Relaxed surfaces of MgAl2O4 (Fd-3m)

Miller indices refer to the conventional cell with roughly a = 8.1 Å. A slab's termination, or an adsorbate's site, needn't be the most stable one. Unless it was free, the lattice is the bulk crystal's, which may come from another functional.

A (100) slab (24 Al, 12 Mg and 48 O atoms), relaxed in r2SCAN with the first 30 atoms held:
84
Lattice="5.7111 0 0 0 11.4222 0 0 0 26.435" pbc="T T F"
Mg 2.856 4.283 11.198
Mg 2.856 9.994 11.198
O 1.272 1.428 12.098
O 4.439 1.428 12.098
O 1.272 7.139 12.098
O 4.439 7.139 12.098
Al 0 0 12.208
Al 0 2.856 12.208
Al 0 5.711 12.208
Al 0 8.567 12.208
O 1.272 4.283 12.318
O 4.439 4.283 12.318
O 1.272 9.994 12.318
O 4.439 9.994 12.318
Mg 2.856 1.428 13.218
Mg 2.856 7.139 13.218
O 0 3.011 14.117
O 0 5.556 14.117
O 0 8.722 14.117
O 0 11.267 14.117
Al 1.428 4.283 14.227
Al 4.283 4.283 14.227
Al 1.428 9.994 14.227
Al 4.283 9.994 14.227
O 2.856 3.011 14.337
O 2.856 5.556 14.337
O 2.856 8.722 14.337
O 2.856 11.267 14.337
Mg 0 1.428 15.237
Mg 0 7.139 15.237
O 1.662 4.283 8.042
O 4.049 4.283 8.041
O 1.577 9.994 8.008
O 4.134 9.994 8.008
Mg 0 0.015 8.228
O 1.596 1.333 8.235
O 4.115 1.333 8.235
O 1.596 7.234 8.235
O 4.115 7.234 8.235
Mg 0 8.551 8.228
Al 2.856 2.914 8.269
Al 2.855 5.653 8.269
Al 2.855 8.626 8.336
Al 2.856 11.363 8.336
Mg 0 4.283 8.987
O 2.856 0.166 10.148
O 2.856 2.677 10.104
O 2.856 5.889 10.104
O 2.856 8.4 10.148
O 0 0.204 10.239
Al 1.414 1.45 10.213
Al 4.297 1.45 10.213
Al 1.414 7.117 10.213
Al 4.297 7.117 10.213
O 0 8.362 10.239
O 0 2.738 10.282
O 0 5.828 10.282
O 4.077 9.994 16.095
Al 2.851 0.005 16.218
O 1.567 4.283 16.184
O 4.157 4.283 16.174
Al 2.851 8.562 16.218
O 1.554 9.994 16.235
O 1.614 1.401 16.299
O 4.143 1.364 16.32
Al 2.867 2.894 16.303
Al 2.867 5.672 16.303
O 1.614 7.166 16.299
O 4.143 7.202 16.32
Mg 5.492 9.994 17.295
Mg 5.705 4.283 17.501
Al 1.424 1.466 18.136
Al 1.424 7.1 18.136
O 2.947 0.103 18.227
Al 4.329 1.419 18.156
O 2.878 2.58 18.178
O 2.878 5.986 18.178
Al 4.329 7.147 18.156
O 2.947 8.463 18.227
O 5.71 2.54 18.374
O 5.71 6.027 18.374
O 0.243 0.07 18.454
O 0.243 8.497 18.454
Mg 1.827 9.994 18.703

A (100) slab (24 Al, 12 Mg and 48 O atoms), relaxed in r2SCAN:
84
Lattice="8.0767 0 0 0 8.0767 0 0 0 26.435" pbc="T T F"
Mg 7.777 0.291 7.788
O 1.944 0.211 7.995
O 3.801 1.821 8.021
O 6.248 4.268 8.022
O 7.858 6.125 7.995
O 0.083 2.163 8.186
O 5.906 7.987 8.187
Al 3.923 0.034 8.268
Al 2.026 2.07 8.275
O 1.8 3.934 8.254
Al 8.035 4.146 8.269
Al 5.998 6.044 8.275
O 4.134 6.269 8.254
Mg 5.03 3.038 8.914
Mg 1.192 6.877 9.093
O 7.962 0.106 10.121
O 1.861 2.149 10.116
O 0.087 3.956 10.111
Al 2.041 4.035 10.149
Al 4.033 6.03 10.148
O 5.92 6.209 10.116
O 4.112 7.983 10.111
Al 6.016 0.036 10.158
O 6.137 1.934 10.236
Al 8.035 2.052 10.157
O 3.953 4.118 10.243
O 2.161 5.906 10.33
Mg 3.001 1.033 11.206
Mg 7.029 5.061 11.203
O 6.181 0.112 12.049
O 7.956 1.889 12.048
O 2.143 4.129 12.089
O 3.943 5.926 12.088
Al 6.05 2.027 12.166
Al 4.049 4.028 12.168
Al 2.029 6.038 12.205
Al 0.005 8.061 12.153
O 4.153 2.123 12.295
O 5.951 3.92 12.312
O 0.105 6.163 12.288
O 1.893 7.951 12.278
Mg 0.991 3.025 13.191
Mg 5.061 7.063 13.192
O 5.947 2.124 14.094
O 4.159 3.912 14.105
O 1.899 6.161 14.087
O 0.101 7.959 14.071
Al 4.023 1.999 14.178
Al 6.047 4.022 14.23
Al 0.002 6.066 14.216
Al 2.003 8.066 14.214
O 3.909 0.09 14.294
O 2.109 1.887 14.295
O 7.947 4.151 14.334
O 6.172 5.928 14.335
Mg 7.1 1.023 15.179
Mg 3.051 5.072 15.176
O 2.099 0.08 16.14
O 3.891 1.868 16.052
O 7.991 5.972 16.146
Al 2.02 1.992 16.234
Al 0.036 4.074 16.224
Al 6.094 6.09 16.225
Al 4.012 8.074 16.233
O 0.132 2.17 16.267
O 1.94 3.944 16.272
O 6.167 4.144 16.262
O 4.191 6.187 16.267
O 5.965 7.995 16.271
Mg 4.86 2.839 17.289
Mg 1.022 7.077 17.469
Al 6.093 0.108 18.114
Al 0.054 2.005 18.107
O 1.918 2.231 18.129
Al 2.13 4.073 18.114
Al 4.026 6.109 18.107
O 4.252 7.973 18.128
O 0.146 3.948 18.196
O 5.969 6.201 18.196
O 7.881 0.229 18.36
O 6.271 2.087 18.388
O 4.108 4.249 18.387
O 2.251 5.86 18.362
Mg 6.351 4.329 18.595

A (110) slab (32 Al, 16 Mg and 64 O atoms), relaxed in r2SCAN:
112
Lattice="8.0767 0 0 0 11.4222 0 0 0 25.7422" pbc="T T F"
O 3.513 6.274 7.203
O 4.563 10.859 7.203
O 0.2 7.083 7.387
O 7.876 10.05 7.387
Al 1.982 6.965 7.555
Al 6.094 10.169 7.555
Mg 5.1 1.257 8.42
Mg 2.977 4.454 8.42
Mg 4.916 7.004 8.425
Mg 3.161 10.129 8.425
O 6.334 2.834 8.517
O 1.743 2.877 8.517
Al 0 8.567 8.535
O 1.875 0.089 8.638
O 6.201 5.622 8.638
O 2.001 8.442 8.591
O 6.075 8.691 8.591
Al 7.919 5.911 8.827
Al 0.158 11.222 8.827
Al 0 2.856 8.893
O 1.691 5.796 8.907
O 6.385 11.337 8.907
Al 2.097 1.447 9.828
Al 5.98 4.264 9.828
O 0.179 1.38 9.873
O 7.897 4.331 9.873
O 3.958 1.427 10.02
O 4.119 4.284 10.02
O 0.084 7.284 9.986
O 7.993 9.849 9.986
O 3.897 7.149 10.183
Al 1.992 7.188 10.185
Al 6.085 9.946 10.185
O 4.18 9.984 10.183
O 2.142 2.7 11.33
Al 4.038 2.856 11.326
O 5.935 3.011 11.33
O 2.154 0.157 11.392
Mg 7.024 1.409 11.406
Mg 1.053 4.302 11.406
O 5.922 5.554 11.392
Al 4.048 5.727 11.423
Al 4.029 11.407 11.423
O 2.126 5.895 11.546
Al 4.038 8.567 11.491
O 5.951 11.238 11.546
Mg 7.031 7.132 11.553
O 2.146 8.428 11.554
O 5.931 8.705 11.554
Mg 1.045 10.001 11.553
O 3.939 1.447 12.618
O 4.138 4.264 12.618
Al 1.999 1.432 12.75
Al 6.078 4.279 12.75
O 3.949 7.134 12.766
O 4.127 9.999 12.766
O 0.089 1.423 12.976
O 7.988 4.288 12.976
Al 2.039 7.143 12.992
Al 6.037 9.991 12.992
O 0.099 7.158 13.124
O 7.977 9.975 13.124
O 1.912 0.184 14.196
Mg 5.084 1.421 14.189
O 1.892 2.717 14.188
O 6.184 2.994 14.188
Mg 2.993 4.29 14.189
O 6.164 5.527 14.196
Al 8.067 0.016 14.319
Al 0 2.856 14.251
Al 0.009 5.696 14.319
O 1.884 5.868 14.35
Mg 5.091 7.12 14.336
Mg 2.985 10.014 14.336
O 6.193 11.265 14.35
O 1.896 8.411 14.412
Al 0 8.567 14.416
O 6.18 8.722 14.412
O 0.141 1.438 15.559
Al 2.047 1.476 15.557
Al 6.03 4.235 15.557
O 7.935 4.273 15.559
O 0.08 7.138 15.722
O 7.996 9.995 15.722
O 3.954 1.573 15.756
O 4.122 4.138 15.756
O 3.859 7.091 15.87
Al 1.942 7.158 15.914
O 4.218 10.042 15.87
Al 6.135 9.975 15.914
O 2.347 0.085 16.835
O 5.73 5.626 16.835
Al 4.038 8.567 16.85
Al 4.196 0.2 16.915
Al 3.88 5.511 16.915
O 2.163 5.8 17.105
O 5.914 11.333 17.105
O 2.037 2.731 17.151
Al 4.038 2.856 17.207
O 6.04 2.98 17.151
O 5.781 8.545 17.225
O 2.295 8.588 17.225
Mg 7.199 1.293 17.317
Mg 0.877 4.418 17.317
Mg 7.016 6.968 17.323
Mg 1.061 10.165 17.323
Al 2.056 1.254 18.187
Al 6.021 4.458 18.187
O 3.838 1.372 18.356
O 4.239 4.339 18.356
O 0.525 0.563 18.539
O 7.552 5.148 18.539

A (100) slab (40 Al, 20 Mg and 80 O atoms), relaxed in r2SCAN with the first 54 atoms held:
140
Lattice="5.7111 0 0 0 11.4222 0 0 0 34.5117" pbc="T T F"
O 0 3.011 14.117
O 0 5.556 14.117
O 0 8.722 14.117
O 0 11.267 14.117
Al 1.428 4.283 14.227
Al 4.283 4.283 14.227
Al 1.428 9.994 14.227
Al 4.283 9.994 14.227
O 2.856 3.011 14.337
O 2.856 5.556 14.337
O 2.856 8.722 14.337
O 2.856 11.267 14.337
Mg 0 1.428 15.237
Mg 0 7.139 15.237
O 1.583 4.283 16.136
O 4.128 4.283 16.136
O 1.583 9.994 16.136
O 4.128 9.994 16.136
Al 2.856 0 16.246
Al 2.856 2.856 16.246
Al 2.856 5.711 16.246
Al 2.856 8.567 16.246
O 1.583 1.428 16.356
O 4.128 1.428 16.356
O 1.583 7.139 16.356
O 4.128 7.139 16.356
Mg 0 4.283 17.256
Mg 0 9.994 17.256
O 2.856 0.156 18.155
O 2.856 2.7 18.155
O 2.856 5.867 18.155
O 2.856 8.411 18.155
Al 1.428 1.428 18.265
Al 4.283 1.428 18.265
Al 1.428 7.139 18.265
Al 4.283 7.139 18.265
O 0 0.156 18.375
O 0 2.7 18.375
O 0 5.867 18.375
O 0 8.411 18.375
Mg 2.856 4.283 19.275
Mg 2.856 9.994 19.275
O 1.272 1.428 20.175
O 4.439 1.428 20.175
O 1.272 7.139 20.175
O 4.439 7.139 20.175
Al 0 0 20.285
Al 0 2.856 20.285
Al 0 5.711 20.285
Al 0 8.567 20.285
O 1.272 4.283 20.395
O 4.439 4.283 20.395
O 1.272 9.994 20.395
O 4.439 9.994 20.395
O 1.662 4.283 8.038
O 4.049 4.283 8.038
O 1.577 9.994 8.014
O 4.134 9.994 8.014
Mg 0 0.016 8.23
O 1.597 1.333 8.242
O 4.114 1.333 8.242
O 1.597 7.234 8.242
O 4.114 7.234 8.242
Mg 0 8.55 8.23
Al 2.855 2.914 8.27
Al 2.855 5.653 8.27
Al 2.855 8.628 8.346
Al 2.855 11.361 8.346
Mg 0 4.283 8.981
O 2.856 2.681 10.106
O 2.855 5.885 10.106
O 0 0.206 10.238
O 2.856 0.165 10.16
Al 1.417 1.454 10.219
Al 4.294 1.454 10.219
Al 1.417 7.112 10.219
Al 4.294 7.112 10.219
O 0 8.361 10.238
O 2.855 8.402 10.159
O 0 2.744 10.281
O 0 5.823 10.281
Mg 2.855 4.283 11.205
Mg 2.856 9.994 11.231
O 1.267 1.435 12.101
O 4.444 1.435 12.101
O 1.267 7.132 12.101
O 4.444 7.132 12.101
Al 0 2.869 12.203
Al 0 5.698 12.203
Al 0 8.578 12.177
Al 0 11.411 12.177
O 1.278 4.283 12.323
O 4.433 4.283 12.323
O 1.266 9.994 12.315
O 4.445 9.994 12.315
Mg 2.856 1.427 13.222
Mg 2.856 7.14 13.222
Mg 2.855 1.4 21.305
Mg 2.855 7.167 21.305
O 5.695 3.015 22.193
O 5.695 5.552 22.193
O 0.015 8.726 22.195
O 0.015 11.263 22.195
Al 1.399 4.283 22.297
Al 4.256 4.283 22.265
Al 4.304 9.994 22.342
O 2.813 3.018 22.389
O 2.813 5.548 22.389
Al 1.44 9.994 22.351
O 2.877 8.73 22.459
O 2.877 11.258 22.459
Mg 0.033 1.416 23.288
Mg 0.033 7.151 23.288
O 4.067 4.283 24.141
Al 2.854 2.85 24.276
O 1.549 4.283 24.309
Al 2.854 5.716 24.276
O 1.583 9.994 24.288
O 4.185 9.994 24.276
O 1.629 1.45 24.373
O 4.166 1.5 24.385
O 1.629 7.116 24.373
O 4.166 7.067 24.385
Al 2.893 8.603 24.401
Al 2.893 11.386 24.401
Mg 5.485 4.283 25.34
Mg 0.015 9.994 25.61
Al 1.442 1.397 26.21
Al 4.359 1.458 26.225
Al 4.359 7.108 26.225
Al 1.442 7.17 26.21
O 2.905 0.289 26.259
O 2.95 2.758 26.289
O 2.95 5.809 26.289
O 2.905 8.278 26.259
O 0.021 0.323 26.46
O 0.235 2.787 26.509
O 0.235 5.779 26.509
O 0.021 8.244 26.46
Mg 1.821 4.283 26.748
